Relaxed surfaces of ZrFeCo (Imma)

Miller indices refer to the conventional cell with roughly a = 4.9 Å, b = 5.0 Å, c = 7.0 Å. A slab's termination, or an adsorbate's site, needn't be the most stable one. Unless it was free, the lattice is the bulk crystal's, which may come from another functional.

A (211) slab with O added as an adsorbate (16 Co, 16 Fe, 1 O and 16 Zr atoms, net moment 43.1 μB), relaxed in RPBE with the first 27 atoms held:
49
Lattice="4.9763 0 0 0.3543 16.6938 0 0 0 23.4286" pbc="T T F"
Co 4.026 14.775 6.579
Zr 3.926 2.538 7.023
Zr 1.563 10.975 7.022
Fe 4.047 12.508 7.317
Fe 2.453 0.061 7.36
Fe 1.412 4.19 7.363
Fe 0.202 8.398 7.398
Co 4.899 0.02 7.489
Zr 3.9 5.687 7.545
Co 2.593 8.321 7.515
Zr 1.563 14.105 7.452
Co 1.333 1.95 8.287
Co 3.972 10.283 8.293
Zr 1.434 6.494 9.146
Zr 4.072 14.807 9.161
Co 2.656 3.845 9.343
Fe 0.122 3.853 9.345
Fe 3.978 8.001 9.438
Co 0.314 12.175 9.359
Fe 2.757 12.184 9.357
Fe 1.646 16.355 9.463
Zr 3.814 1.171 9.71
Zr 1.505 9.534 9.685
Co 3.926 5.761 10.472
Co 1.601 14.103 10.457
Zr 1.359 1.999 11.219
Zr 4.023 10.33 11.244
Fe 3.887 3.517 11.466
Fe 1.551 11.865 11.484
Fe 0.404 16.014 11.545
Co 0.238 7.689 11.568
Fe 2.773 7.683 11.57
Co 2.852 16.003 11.643
Zr 1.459 5.059 11.766
Zr 4.095 13.385 11.79
Co 3.832 1.25 12.61
Co 1.559 9.582 12.636
Co 0.299 3.17 13.428
Co 2.931 11.547 13.411
Zr 3.97 5.771 13.471
Fe 0.347 11.458 13.517
Zr 1.612 14.144 13.523
Fe 2.727 3.119 13.573
Fe 1.483 7.359 13.612
Fe 4.12 15.669 13.603
Zr 1.222 0.575 13.934
Zr 3.97 8.886 13.905
Co 1.523 5.105 14.36
O 0.753 15.563 14.765

A (211) slab with O added as an adsorbate (16 Co, 16 Fe, 1 O and 16 Zr atoms, net moment 43.1 μB), relaxed in RPBE with the first 27 atoms held:
49
Lattice="4.9763 0 0 0.3543 16.6938 0 0 0 23.4286" pbc="T T F"
Co 4.026 14.775 6.579
Zr 3.926 2.538 7.023
Zr 1.563 10.975 7.022
Fe 4.047 12.508 7.317
Fe 2.453 0.061 7.36
Fe 1.412 4.19 7.363
Fe 0.202 8.398 7.398
Co 4.899 0.02 7.489
Zr 3.9 5.687 7.545
Co 2.593 8.321 7.515
Zr 1.563 14.105 7.452
Co 1.333 1.95 8.287
Co 3.972 10.283 8.293
Zr 1.434 6.494 9.146
Zr 4.072 14.807 9.161
Co 2.656 3.845 9.343
Fe 0.122 3.853 9.345
Fe 3.978 8.001 9.438
Co 0.314 12.175 9.359
Fe 2.757 12.184 9.357
Fe 1.646 16.355 9.463
Zr 3.814 1.171 9.71
Zr 1.505 9.534 9.685
Co 3.926 5.761 10.472
Co 1.601 14.103 10.457
Zr 1.359 1.999 11.219
Zr 4.023 10.33 11.244
Fe 3.879 3.514 11.464
Fe 1.545 11.863 11.486
Co 2.894 16.029 11.544
Co 0.235 7.688 11.568
Fe 2.77 7.681 11.567
Fe 0.445 16 11.624
Zr 1.456 5.062 11.764
Zr 4.092 13.389 11.789
Co 3.85 1.237 12.621
Co 1.549 9.575 12.631
Co 0.267 3.195 13.423
Co 2.932 11.523 13.4
Zr 3.966 5.767 13.471
Fe 0.339 11.468 13.516
Zr 1.637 14.149 13.517
Fe 2.702 3.104 13.568
Fe 1.478 7.359 13.612
Fe 4.125 15.668 13.605
Zr 1.302 0.57 13.945
Zr 3.951 8.884 13.907
Co 1.526 5.101 14.361
O 2.515 15.564 14.745

A (211) slab (16 Co, 16 Fe and 16 Zr atoms, net moment 42.4 μB), relaxed in RPBE with the first 27 atoms held:
48
Lattice="4.9763 0 0 0.3543 16.6938 0 0 0 23.4286" pbc="T T F"
Co 4.026 14.775 6.579
Zr 3.926 2.538 7.023
Zr 1.563 10.975 7.022
Fe 4.047 12.508 7.317
Fe 2.453 0.061 7.36
Fe 1.412 4.19 7.363
Fe 0.202 8.398 7.398
Co 4.899 0.02 7.489
Zr 3.9 5.687 7.545
Co 2.593 8.321 7.515
Zr 1.563 14.105 7.452
Co 1.333 1.95 8.287
Co 3.972 10.283 8.293
Zr 1.434 6.494 9.146
Zr 4.072 14.807 9.161
Co 2.656 3.845 9.343
Fe 0.122 3.853 9.345
Fe 3.978 8.001 9.438
Co 0.314 12.175 9.359
Fe 2.757 12.184 9.357
Fe 1.646 16.355 9.463
Zr 3.814 1.171 9.71
Zr 1.505 9.534 9.685
Co 3.926 5.761 10.472
Co 1.601 14.103 10.457
Zr 1.359 1.999 11.219
Zr 4.023 10.33 11.244
Fe 3.88 3.508 11.464
Fe 1.552 11.861 11.492
Co 0.238 7.688 11.571
Fe 2.771 7.681 11.572
Fe 0.432 16.014 11.588
Co 2.871 16.018 11.583
Zr 1.456 5.057 11.768
Zr 4.098 13.368 11.782
Co 3.844 1.217 12.64
Co 1.556 9.579 12.639
Co 0.283 3.139 13.434
Co 2.93 11.543 13.418
Zr 1.63 14.172 13.384
Zr 3.964 5.764 13.474
Fe 0.346 11.466 13.529
Fe 2.724 3.107 13.567
Fe 1.48 7.357 13.616
Fe 4.114 15.668 13.561
Zr 1.254 0.622 13.905
Zr 3.963 8.897 13.907
Co 1.503 5.087 14.344
